Orthorhombic BaPbNCl from first principles

BaPbNCl was modelled from SrPbPBr (Pmm2; itself a randomly generated crystal) by replacing Br by Cl, then replacing Sr by Ba, then replacing P by N.

Our DFT code relaxed the cell in r2SCAN+rVV10, with our DFT code's soft PAW datasets, plane waves to 500 eV, Gaussian smearing of 0.1 eV. A copy was also relaxed with rVV10 (our DFT code) and BEEF-vdW (VASP).

Computing times, on virtual CPUs of a shared Intel Xeon server
Method | k-points | One run
r2SCAN+rVV10 (our DFT code) | 9×7×9 | 2.8 min on 1 CPU
r2SCAN+rVV10 (VASP) | 9×7×9 | not given
rVV10 (our DFT code) | 9×7×9 | 70 s on 1 CPU
BEEF-vdW (VASP) | 9×7×9 | not given
HSE06 (our DFT code) | 5×4×5 | 4.9 min on 2 CPUs
One run is the wall time to compute the 4-atom cell from scratch, at fixed geometry with those k-points, plus any analysis of its bands, orbitals and charges, which differs between methods.

A machine-learned potential finds that this structure, once disturbed, distorts and gains at least 139 meV per atom. The Fermi velocity is from interpolated bands, which at times puts it 10 to 20% too low. BEEF-vdW is a GGA with nonlocal correlation for dispersion forces, fitted with surface chemistry in mind. The density of states is a broadened average over interpolated bands, and can be 20% or more from the value at the Fermi level itself.

{"space_group": "Pmm2 (No. 25)", "abc_angstrom": [3.769, 5.651, 5.006], "angles": [90, 90, 90], "sites": [["N", "1b", 0, 0.5, 0.6844], ["Cl", "1c", 0.5, 0, 0.0492], ["Ba", "1a", 0, 0, 0.549], ["Pb", "1d", 0.5, 0.5, 0.9535]]}

Property | r2SCAN+rVV10 | rVV10 | BEEF-vdW
Formation energy (eV/atom) | −0.780 | −0.711 | −0.638
Volume per atom (Å³) | 26.66 | 27.73 | 28.77
Density of states at E_F (states/eV per atom) | 0.25 | 0.29 | 0.29
Highest phonon at Γ (cm⁻¹) | n/a | 325 | n/a
Mean Fermi velocity (10⁵ m/s) | 3.9 | 3.9 | 3.3

It has no band gap in r2SCAN+rVV10.

At 0 K, rVV10 finds it unstable, with imaginary vibration at the zone centre (down to 58i cm⁻¹).